Relaxed structures from a DFT study of F on O's site next to a vacancy of O in Al2O3 (C2/m)

They can include metastable forms and reference structures, such as a clean host or a free molecule. Learned potentials proposed many of the starting structures, and made any amorphous part.

A periodic cell (Al76FO112, charge -1), relaxed in DD-r2SCAN (33.2% exact exchange):
189
Lattice="1.3586 11.5454 -5.41 -10.3475 5.7727 -5.41 3.1359 7.2159 10.82" pbc="T T T"
Al -8.331 14.438 -9.21
Al -8.314 17.344 -9.213
O -7.948 11.541 -7.513
O -7.939 14.42 -7.516
O -7.916 17.301 -7.518
Al -5.159 12.987 -7.015
Al -5.15 15.87 -7.01
O -4.224 11.545 -6.736
O -4.215 14.429 -6.717
Al -8.262 10.108 -6.369
Al -8.269 12.972 -6.372
Al -2.388 14.432 -6.368
Al -8.244 15.864 -6.39
O -6.435 10.105 -5.78
O -0.574 11.545 -5.774
O -6.44 12.986 -5.774
O -6.428 15.862 -5.768
O -6.415 18.744 -5.757
O -8.375 8.619 -5.072
O -2.561 10.107 -5.055
O -2.556 12.977 -5.052
O -8.447 11.55 -5.046
O -8.418 14.421 -5.042
O -2.542 15.888 -4.991
Al -6.584 5.765 -4.43
Al -6.591 8.651 -4.433
Al -0.734 10.09 -4.429
Al -6.635 11.545 -4.42
Al -0.706 12.942 -4.422
Al -6.6 14.424 -4.423
Al -6.583 17.319 -4.415
Al -6.586 20.204 -4.409
O -4.767 8.657 -4.11
O 1.098 10.115 -4.094
O -4.784 11.55 -4.108
O 1.12 13.021 -4.09
O -4.772 14.427 -4.102
O -4.758 17.327 -4.102
Al -3.841 7.215 -3.818
Al -3.853 10.109 -3.827
Al -3.842 12.984 -3.816
Al -3.862 15.874 -3.802
O -6.899 4.322 -3.296
O -6.888 7.201 -3.301
O -1.056 8.657 -3.303
O -6.903 10.092 -3.306
O -1.04 11.511 -3.298
O -6.907 12.992 -3.295
O -1.06 14.277 -3.254
O -6.896 15.873 -3.292
O -6.882 18.758 -3.275
O -6.906 21.656 -3.291
O -3.43 4.334 -2.084
O -3.449 7.226 -2.128
O -9.259 8.617 -2.088
O -3.456 10.117 -2.133
O -3.463 12.989 -2.117
O -3.469 15.879 -2.114
O -3.647 18.802 -2.073
Al -0.666 2.893 -1.577
Al -0.694 5.791 -1.571
Al -6.511 7.211 -1.602
Al -0.653 8.67 -1.616
Al -6.531 10.105 -1.611
Al -0.647 11.544 -1.605
Al -6.527 12.987 -1.602
Al -0.631 14.415 -1.574
Al -6.527 15.867 -1.591
Al -6.491 18.764 -1.58
Al -6.53 21.669 -1.598
O 0.238 4.347 -1.261
O -5.575 5.766 -1.312
O 0.257 7.226 -1.313
O -5.596 8.667 -1.335
O 0.282 10.102 -1.319
O -5.597 11.545 -1.319
O 0.294 12.964 -1.287
O -5.593 14.426 -1.308
O -5.607 17.298 -1.273
O -5.622 20.238 -1.267
O 0.314 15.813 -1.189
Al -3.752 5.793 -0.968
Al -3.78 8.682 -1.012
Al -3.772 11.554 -0.993
Al 2.116 12.973 -0.977
Al -3.764 14.434 -0.987
Al -3.765 17.326 -0.975
Al -3.794 20.226 -0.967
O -1.946 8.702 -0.397
O -7.79 10.103 -0.355
O -1.936 11.561 -0.373
O -7.805 12.984 -0.367
O -1.943 14.422 -0.364
O -1.93 17.299 -0.42
O -1.928 2.895 -0.314
O -1.973 5.853 -0.325
O -3.953 7.286 0.318
O -3.922 10.139 0.344
O 1.957 11.537 0.372
O -3.92 12.997 0.36
O 1.968 14.406 0.395
O -3.919 15.873 0.363
O -3.919 18.76 0.389
O -3.915 21.649 0.368
Al -2.115 7.342 0.924
Al -2.085 18.75 0.944
Al -2.08 10.172 0.964
Al -7.958 11.551 0.983
Al -2.094 13.015 0.985
Al -2.084 15.891 0.953
Al -2.107 4.249 1.155
O -0.329 7.159 1.319
O -6.125 8.681 1.304
O -0.248 10.09 1.295
O -6.132 11.56 1.313
O -0.262 12.982 1.321
O -6.135 14.441 1.313
O -0.274 15.865 1.346
O -6.14 17.323 1.334
O -0.268 18.766 1.302
O -6.132 20.209 1.331
Al 0.677 2.995 1.603
Al 0.472 5.549 1.595
Al -5.199 7.235 1.613
Al 0.635 8.597 1.597
Al -5.194 10.12 1.594
Al 0.671 11.531 1.603
Al -5.2 13.001 1.597
Al 0.669 14.427 1.604
Al -5.199 15.882 1.6
Al 0.652 17.315 1.583
Al -5.2 18.763 1.618
O -2.379 8.795 2.077
O -2.401 11.583 2.112
O -2.41 14.446 2.108
O -2.4 17.321 2.094
O -2.398 20.201 2.103
F -2.976 6.568 2.38
O 1.02 5.74 3.285
O 1.038 8.639 3.291
O -4.82 10.115 3.296
O 1.051 11.532 3.303
O -4.805 12.997 3.292
O 1.059 14.427 3.303
O -4.813 15.888 3.293
O 1.053 17.323 3.286
O 1.065 20.213 3.301
Al -1.987 5.654 3.589
Al -2.02 8.616 3.777
Al -2.008 11.529 3.808
Al -2.006 14.426 3.798
Al -2.025 17.319 3.794
O -1.1 7.155 4.043
O -1.094 10.077 4.103
O -6.944 11.557 4.099
O -1.08 12.98 4.096
O -6.941 14.439 4.096
O -1.088 15.878 4.093
Al 0.756 4.305 4.427
Al 0.709 7.177 4.397
Al 0.726 10.079 4.423
Al -5.116 11.556 4.423
Al 0.743 12.981 4.427
Al -5.108 14.441 4.427
Al 0.733 15.879 4.417
Al 0.734 18.762 4.419
O -3.307 8.648 5.022
O -3.293 11.537 5.043
O -3.279 14.414 5.037
O 2.54 10.091 5.057
O 2.554 12.986 5.061
O 2.543 15.888 5.052
O 0.59 5.773 5.783
O 0.571 8.655 5.772
O 0.579 11.543 5.784
O -5.262 12.98 5.769
O 0.58 14.43 5.771
Al 2.383 8.659 6.395
Al -3.45 10.095 6.39
Al 2.388 11.544 6.41
Al 2.393 14.425 6.401
O -1.626 10.105 6.735
O -1.623 12.978 6.728
Al -0.7 8.658 7.014
Al -0.691 11.542 7.033
O 2.08 7.222 7.526
O 2.074 10.104 7.543
O 2.07 12.989 7.543
Al 2.482 7.226 9.215

A periodic cell (Al76FO112, charge +1), relaxed in r2SCAN:
189
Lattice="1.3651 11.64 -5.4524 -10.4439 5.82 -5.4524 3.1743 7.275 10.9047" pbc="T T T"
Al -8.413 17.462 -9.297
O -8.026 11.642 -7.583
O -8.026 14.558 -7.585
O -8.024 17.482 -7.586
Al -5.205 13.093 -7.061
Al -5.211 16.006 -7.063
O -4.264 11.639 -6.772
O -4.268 14.553 -6.77
Al -8.328 10.185 -6.45
Al -8.331 13.102 -6.453
Al -2.436 14.531 -6.47
Al -8.334 16.019 -6.455
O -6.499 10.186 -5.812
O -0.591 11.64 -5.819
O -6.503 13.097 -5.817
O -6.507 16.012 -5.819
O -6.507 18.935 -5.822
O -8.496 8.741 -5.08
O -2.579 10.187 -5.089
O -8.492 11.639 -5.084
O -2.579 13.104 -5.091
O -8.497 14.548 -5.087
O -2.561 16.027 -5.057
Al -6.656 5.821 -4.451
Al -6.656 8.731 -4.452
Al -0.747 10.184 -4.459
Al -6.654 11.641 -4.455
Al -0.751 13.072 -4.452
Al -6.665 14.549 -4.455
Al -6.664 17.461 -4.457
Al -6.637 20.364 -4.443
O -4.811 8.731 -4.118
O 1.093 10.187 -4.132
O -4.813 11.644 -4.129
O 1.09 13.098 -4.136
O -4.82 14.55 -4.132
O -4.819 17.464 -4.133
Al -3.87 7.277 -3.832
Al -3.872 10.189 -3.846
Al -3.874 13.098 -3.842
Al -3.891 16.004 -3.837
O -6.975 4.367 -3.316
O -6.98 7.281 -3.313
O -1.065 8.733 -3.328
O -6.969 10.187 -3.311
O -1.065 11.642 -3.318
O -6.98 13.092 -3.316
O -1.045 14.563 -3.345
O -6.978 16.006 -3.322
O -6.975 18.918 -3.32
O -6.959 21.825 -3.325
O -3.474 4.369 -2.117
O -3.464 7.271 -2.117
O -3.472 10.194 -2.137
O -3.463 13.105 -2.138
O -3.453 16.018 -2.139
O -3.453 18.907 -2.136
Al -0.663 5.827 -1.612
Al -6.573 7.275 -1.609
Al -0.642 8.76 -1.634
Al -6.524 10.189 -1.616
Al -0.661 11.693 -1.61
Al -6.558 13.1 -1.612
Al -0.642 14.679 -1.616
Al -6.57 16.006 -1.614
Al -6.57 18.913 -1.61
Al -6.562 21.821 -1.612
Al -0.554 17.272 -1.436
O 0.262 4.366 -1.31
O -5.635 5.821 -1.312
O 0.263 7.287 -1.313
O -5.616 8.72 -1.318
O 0.272 10.222 -1.327
O -5.612 11.65 -1.322
O 0.261 13.166 -1.329
O -5.622 14.556 -1.33
O -5.628 17.459 -1.329
O -5.624 20.364 -1.33
Al -3.804 5.821 -0.987
Al -3.785 8.748 -1.013
Al -3.774 11.656 -1
Al 2.095 13.106 -0.995
Al -3.776 14.556 -0.999
Al -3.786 17.462 -0.992
Al -3.782 20.366 -0.994
O -1.953 2.9 -0.399
O -1.946 8.744 -0.39
O -7.818 10.187 -0.365
O -1.952 11.649 -0.362
O -7.863 13.078 -0.372
O -1.956 14.556 -0.357
O -1.943 5.82 -0.312
O -1.959 17.461 -0.338
O -3.918 7.254 0.396
O -3.935 10.179 0.364
O 1.95 11.655 0.363
O -3.94 13.099 0.364
O 1.955 14.583 0.354
O -3.953 16.007 0.366
O -3.95 18.912 0.366
O -3.944 21.821 0.364
Al -2.092 4.269 0.886
Al -2.081 7.369 0.898
Al -2.112 10.212 1.003
Al -7.992 11.645 1.009
Al -2.109 13.106 0.996
Al -2.133 16.003 1.009
Al -2.117 18.913 1.005
O -0.309 4.381 1.345
O -0.294 7.262 1.338
O -6.167 8.731 1.323
O -0.275 10.182 1.32
O -6.163 11.641 1.326
O -0.268 13.096 1.323
O -6.181 14.544 1.321
O -0.262 16.013 1.267
O -6.187 17.459 1.324
O -0.267 18.908 1.319
O -6.181 20.37 1.324
Al 0.65 2.916 1.606
Al 0.669 5.818 1.607
Al -5.243 7.275 1.618
Al 0.659 8.728 1.612
Al -5.225 10.186 1.616
Al 0.662 11.638 1.615
Al -5.228 13.099 1.614
Al 0.661 14.552 1.609
Al -5.248 16.004 1.61
Al 0.673 17.46 1.623
Al -5.245 18.914 1.611
Al -5.239 21.825 1.606
O -2.415 8.714 2.116
O -2.427 11.644 2.137
O -2.422 14.553 2.141
O -2.43 17.458 2.144
O -2.428 20.37 2.136
F -2.426 5.833 2.193
O 1.015 2.949 3.325
O 1.028 5.787 3.327
O 1.051 8.708 3.318
O -4.825 10.179 3.322
O 1.056 11.629 3.322
O -4.829 13.095 3.321
O 1.058 14.549 3.315
O -4.85 16.006 3.321
O 1.069 17.452 3.323
O 1.063 20.361 3.314
Al -2.035 8.674 3.836
Al -2.026 11.618 3.847
Al -2.028 17.456 3.85
Al -2.026 14.541 3.851
O -1.103 7.198 4.111
O -1.102 10.145 4.124
O -6.99 11.636 4.124
O -1.094 13.081 4.137
O -6.992 14.543 4.123
O -1.088 16 4.13
Al 0.865 4.363 4.487
Al 0.745 7.269 4.458
Al 0.74 10.174 4.453
Al -5.147 11.638 4.455
Al 0.744 13.089 4.455
Al -5.151 14.546 4.455
Al 0.752 15.998 4.46
Al 0.75 18.908 4.455
O -3.317 8.716 5.091
O 2.576 10.174 5.08
O -3.319 11.636 5.094
O 2.578 13.091 5.086
O -3.323 14.556 5.095
O 2.585 16.001 5.083
O 0.589 5.793 5.803
O 0.586 8.711 5.81
O 0.587 11.633 5.819
O -5.31 13.097 5.817
O 0.592 14.548 5.82
Al 2.424 8.726 6.44
Al -3.479 10.185 6.45
Al 2.418 11.639 6.442
Al 2.424 14.548 6.446
O -1.637 10.188 6.784
O -1.64 13.1 6.792
Al -0.705 8.729 7.059
Al -0.7 11.644 7.072
O 2.104 7.27 7.581
O 2.103 10.179 7.572
O 2.102 13.094 7.59
Al 2.513 7.269 9.291
Al 2.528 10.176 9.266

A periodic cell (Al76FO112, net moment 1 μB), relaxed in r2SCAN:
189
Lattice="1.3651 11.64 -5.4524 -10.4439 5.82 -5.4524 3.1743 7.275 10.9047" pbc="T T T"
Al -8.412 14.552 -9.297
Al -8.415 17.464 -9.292
O -8.024 11.648 -7.584
O -8.028 14.566 -7.585
O -8.037 17.489 -7.581
Al -5.203 13.09 -7.067
Al -5.209 16.005 -7.066
O -4.267 11.635 -6.776
O -4.267 14.551 -6.778
Al -8.33 13.107 -6.452
Al -2.43 14.533 -6.474
Al -8.34 16.028 -6.45
Al -8.327 10.191 -6.446
O -6.499 10.187 -5.812
O -0.589 11.635 -5.822
O -6.5 13.1 -5.825
O -6.505 16.012 -5.823
O -6.507 18.92 -5.816
O -8.496 8.741 -5.077
O -2.582 10.182 -5.087
O -8.488 11.643 -5.088
O -2.585 13.088 -5.111
O -8.493 14.553 -5.088
O -2.566 16.029 -5.069
Al -6.657 5.818 -4.452
Al -0.751 10.181 -4.456
Al -6.652 11.643 -4.454
Al -0.748 13.06 -4.471
Al -6.656 14.555 -4.46
Al -6.663 17.47 -4.461
Al -6.659 8.731 -4.448
Al -6.657 20.372 -4.449
O -4.814 8.73 -4.124
O 1.092 10.187 -4.131
O -4.811 11.643 -4.134
O 1.094 13.096 -4.146
O -4.81 14.549 -4.144
O -4.815 17.463 -4.139
Al -3.875 7.276 -3.837
Al -3.877 10.187 -3.843
Al -3.869 13.097 -3.847
Al -3.888 16.004 -3.838
O -1.072 14.513 -3.403
O -6.973 4.362 -3.319
O -6.975 7.275 -3.316
O -1.066 8.731 -3.326
O -6.964 10.187 -3.318
O -1.067 11.635 -3.323
O -6.961 13.102 -3.327
O -6.966 16.01 -3.324
O -6.965 18.914 -3.314
O -6.962 21.825 -3.309
O -3.481 4.369 -2.127
O -3.475 7.275 -2.126
O -3.48 10.188 -2.136
O -3.476 13.095 -2.137
O -3.492 16.004 -2.135
O -3.452 18.905 -2.14
Al -0.736 14.718 -1.661
Al -0.657 5.832 -1.618
Al -6.583 7.276 -1.608
Al -0.648 8.767 -1.629
Al -6.575 10.188 -1.608
Al -0.665 11.714 -1.611
Al -6.568 13.097 -1.616
Al -6.558 16.009 -1.614
Al -6.559 18.911 -1.608
Al -6.559 21.82 -1.605
Al -0.469 17.146 -1.374
O 0.269 4.373 -1.31
O -5.637 5.822 -1.321
O 0.266 7.296 -1.322
O -5.636 8.728 -1.321
O 0.265 10.233 -1.327
O -5.633 11.639 -1.325
O 0.233 13.203 -1.344
O -5.628 14.55 -1.326
O -5.618 17.462 -1.32
O -5.619 20.365 -1.322
Al -3.801 5.822 -0.995
Al -3.801 8.743 -1.01
Al -3.791 11.646 -0.997
Al 2.075 13.132 -0.995
Al -3.791 14.547 -0.988
Al -3.758 17.456 -0.994
Al -3.775 20.36 -0.995
O -1.954 2.909 -0.415
O -1.952 8.739 -0.389
O -7.857 10.187 -0.352
O -1.962 11.639 -0.364
O -7.845 13.112 -0.358
O -1.947 5.82 -0.347
O -1.993 14.513 -0.326
O -1.944 17.467 -0.305
O -3.929 7.263 0.378
O -3.945 10.173 0.364
O 1.943 11.649 0.364
O -3.964 13.078 0.369
O 1.963 14.542 0.383
O -3.956 16.008 0.371
O -3.947 18.916 0.364
O -3.942 21.82 0.366
Al -2.098 4.28 0.907
Al -2.082 7.348 0.906
Al -2.116 10.201 0.999
Al -8.003 11.65 1.017
Al -2.122 13.1 0.994
Al -2.137 15.999 1.009
Al -2.11 18.899 1
O -0.281 7.265 1.322
O -6.175 8.73 1.324
O -0.278 10.178 1.32
O -6.171 11.637 1.334
O -0.282 13.087 1.329
O -6.173 14.556 1.328
O -0.267 16.013 1.286
O -6.182 17.466 1.328
O -0.267 18.911 1.328
O -6.179 20.373 1.324
O -0.302 4.385 1.359
Al 0.651 2.915 1.619
Al 0.683 5.826 1.622
Al -5.245 7.276 1.613
Al 0.663 8.727 1.614
Al -5.235 10.183 1.616
Al 0.655 11.636 1.613
Al -5.242 13.098 1.619
Al 0.653 14.544 1.601
Al -5.242 16.012 1.616
Al 0.681 17.463 1.617
Al -5.238 18.918 1.608
F -2.401 5.87 2.092
O -2.416 8.708 2.114
O -2.433 11.634 2.136
O -2.428 20.366 2.131
O -2.435 14.548 2.151
O -2.443 17.453 2.156
O 1.062 2.935 3.321
O 1.149 5.842 3.309
O 1.058 8.718 3.319
O -4.83 10.179 3.321
O 1.051 11.627 3.32
O -4.838 13.095 3.326
O 1.048 14.545 3.314
O -4.849 16.011 3.327
O 1.063 17.45 3.325
O 1.065 20.361 3.307
Al -2.026 8.634 3.832
Al -2.026 11.6 3.843
Al -2.027 14.533 3.852
Al -2.028 17.45 3.852
O -1.091 7.164 4.1
O -1.105 10.127 4.121
O -6.988 11.636 4.136
O -1.098 13.069 4.137
O -6.987 14.553 4.132
O -1.091 15.993 4.136
Al 0.746 18.908 4.449
Al 0.764 4.396 4.467
Al 0.755 7.265 4.461
Al 0.741 10.171 4.453
Al -5.146 11.635 4.457
Al 0.744 13.086 4.45
Al -5.151 14.551 4.461
Al 0.749 15.996 4.456
O -3.314 8.715 5.087
O 2.583 10.188 5.078
O -3.319 11.633 5.091
O 2.58 13.093 5.082
O -3.325 14.553 5.095
O 2.584 15.998 5.085
O 0.592 8.73 5.811
O 0.588 11.636 5.816
O -5.31 13.093 5.822
O 0.591 14.546 5.819
O 0.643 5.875 5.868
Al 2.433 8.729 6.438
Al -3.476 10.177 6.444
Al 2.424 11.64 6.436
Al 2.424 14.548 6.444
O -1.637 10.187 6.779
O -1.641 13.098 6.783
Al -0.701 8.729 7.053
Al -0.702 11.643 7.064
O 2.133 7.29 7.597
O 2.112 10.188 7.57
O 2.106 13.095 7.584
Al 2.525 7.275 9.3
Al 2.531 10.185 9.265

A periodic cell (Al76FO112, charge -1), relaxed in r2SCAN:
189
Lattice="1.3651 11.64 -5.4524 -10.4439 5.82 -5.4524 3.1743 7.275 10.9047" pbc="T T T"
Al -8.415 14.557 -9.283
Al -8.399 17.487 -9.286
O -8.026 11.636 -7.573
O -8.016 14.539 -7.576
O -7.995 17.443 -7.577
Al -5.209 13.094 -7.069
Al -5.201 16 -7.064
O -4.268 11.64 -6.788
O -4.258 14.547 -6.769
Al -8.341 10.192 -6.42
Al -8.348 13.078 -6.423
Al -2.414 14.551 -6.419
Al -8.323 15.994 -6.442
O -6.498 10.188 -5.826
O -0.585 11.639 -5.819
O -6.503 13.093 -5.82
O -6.491 15.992 -5.814
O -6.478 18.898 -5.802
O -8.452 8.688 -5.114
O -2.588 10.19 -5.093
O -8.527 11.644 -5.087
O -2.583 13.084 -5.091
O -8.496 14.539 -5.081
O -2.566 16.02 -5.03
Al -6.646 5.812 -4.462
Al -6.653 8.722 -4.467
Al -0.745 10.174 -4.462
Al -6.699 11.64 -4.452
Al -0.715 13.05 -4.455
Al -6.662 14.543 -4.455
Al -6.645 17.461 -4.447
Al -6.649 20.369 -4.441
O -4.814 8.729 -4.143
O 1.103 10.199 -4.127
O -4.831 11.645 -4.14
O 1.127 13.13 -4.121
O -4.817 14.546 -4.134
O -4.804 17.469 -4.134
Al -3.893 10.193 -3.858
Al -3.88 7.274 -3.849
Al -3.881 13.091 -3.846
Al -3.898 16.005 -3.832
O -6.962 4.358 -3.321
O -6.952 7.261 -3.326
O -1.067 8.728 -3.329
O -6.966 10.175 -3.331
O -1.051 11.606 -3.323
O -6.971 13.099 -3.319
O -1.073 14.396 -3.279
O -6.96 16.003 -3.316
O -6.946 18.912 -3.3
O -6.97 21.834 -3.316
O -3.49 10.201 -2.15
O -3.463 4.37 -2.102
O -3.484 7.287 -2.147
O -9.342 8.687 -2.103
O -3.496 13.096 -2.134
O -3.502 16.009 -2.13
O -3.672 18.956 -2.091
Al -0.671 2.916 -1.589
Al -0.699 5.84 -1.584
Al -6.569 7.271 -1.614
Al -0.658 8.742 -1.629
Al -6.589 10.189 -1.623
Al -0.653 11.639 -1.617
Al -6.585 13.094 -1.614
Al -0.639 14.533 -1.586
Al -6.583 15.998 -1.603
Al -6.549 18.918 -1.593
Al -6.587 21.846 -1.61
O 0.237 4.383 -1.266
O -5.626 5.814 -1.322
O 0.259 7.286 -1.323
O -5.648 8.739 -1.344
O 0.283 10.185 -1.328
O -5.648 11.64 -1.328
O 0.294 13.071 -1.296
O -5.643 14.545 -1.318
O -5.656 17.441 -1.284
O -5.671 20.403 -1.279
O 0.316 15.942 -1.198
Al -3.787 5.841 -0.979
Al -3.816 8.753 -1.022
Al -3.807 11.649 -1.002
Al 2.132 13.078 -0.986
Al -3.798 14.552 -0.996
Al -3.798 17.468 -0.984
Al -3.826 20.391 -0.978
O -1.964 8.775 -0.402
O -7.859 10.187 -0.358
O -1.954 11.655 -0.376
O -7.876 13.09 -0.371
O -1.961 14.54 -0.366
O -1.948 17.441 -0.42
O -1.945 2.916 -0.318
O -1.993 5.908 -0.335
O -3.988 7.348 0.319
O -3.957 10.222 0.347
O 1.974 11.631 0.376
O -3.953 13.103 0.364
O 1.986 14.524 0.399
O -3.953 16.004 0.367
O -3.952 18.914 0.392
O -3.948 21.826 0.371
Al -2.13 7.402 0.926
Al -2.098 10.253 0.975
Al -8.028 11.646 0.993
Al -2.111 13.121 0.995
Al -2.102 16.02 0.964
Al -2.102 18.904 0.956
Al -2.115 4.285 1.167
O -0.331 7.216 1.327
O -6.179 8.752 1.315
O -0.25 10.171 1.306
O -6.185 11.655 1.323
O -0.264 13.088 1.331
O -6.188 14.559 1.323
O -6.192 17.465 1.343
O -0.269 18.919 1.312
O -6.184 20.375 1.34
O -0.275 15.995 1.355
Al 0.688 3.023 1.617
Al 0.469 5.585 1.607
Al -5.245 7.295 1.623
Al 0.64 8.665 1.608
Al -5.24 10.203 1.607
Al 0.676 11.625 1.615
Al -5.246 13.107 1.61
Al 0.674 14.545 1.617
Al -5.245 16.012 1.612
Al 0.658 17.457 1.597
Al -5.246 18.917 1.629
O -2.401 8.861 2.094
O -2.42 11.677 2.13
O -2.428 14.564 2.126
O -2.419 17.463 2.112
O -2.416 20.367 2.121
F -2.995 6.598 2.384
O 1.029 5.786 3.31
O 1.049 8.709 3.315
O -4.859 10.198 3.321
O 1.063 11.626 3.328
O -4.844 13.104 3.317
O 1.071 14.546 3.328
O -4.853 16.019 3.318
O 1.065 17.466 3.312
O 1.077 20.379 3.326
Al -2.001 5.7 3.627
Al -2.032 8.688 3.807
Al -2.02 11.625 3.839
Al -2.018 14.545 3.829
Al -2.037 17.461 3.825
O -1.109 7.214 4.076
O -1.099 10.16 4.135
O -7 11.651 4.131
O -1.084 13.086 4.129
O -6.997 14.557 4.128
O -1.093 16.008 4.125
Al 0.718 7.235 4.429
Al 0.769 4.34 4.46
Al 0.737 10.161 4.456
Al -5.156 11.65 4.456
Al 0.754 13.087 4.46
Al -5.149 14.56 4.459
Al 0.745 16.009 4.45
Al 0.745 18.917 4.452
O -3.331 8.72 5.062
O 2.567 10.174 5.095
O -3.318 11.632 5.082
O 2.581 13.093 5.099
O -3.303 14.532 5.076
O 2.571 16.018 5.091
O 0.601 5.821 5.829
O 0.582 8.726 5.817
O 0.591 11.638 5.83
O -5.302 13.086 5.815
O 0.592 14.549 5.817
Al 2.41 8.729 6.446
Al -3.473 10.178 6.442
Al 2.416 11.639 6.462
Al 2.421 14.543 6.453
O -1.634 10.188 6.787
O -1.631 13.085 6.779
Al -0.7 8.729 7.069
Al -0.692 11.637 7.087
O 2.106 7.282 7.586
O 2.102 10.187 7.603
O 2.098 13.095 7.602
Al 2.514 7.285 9.288
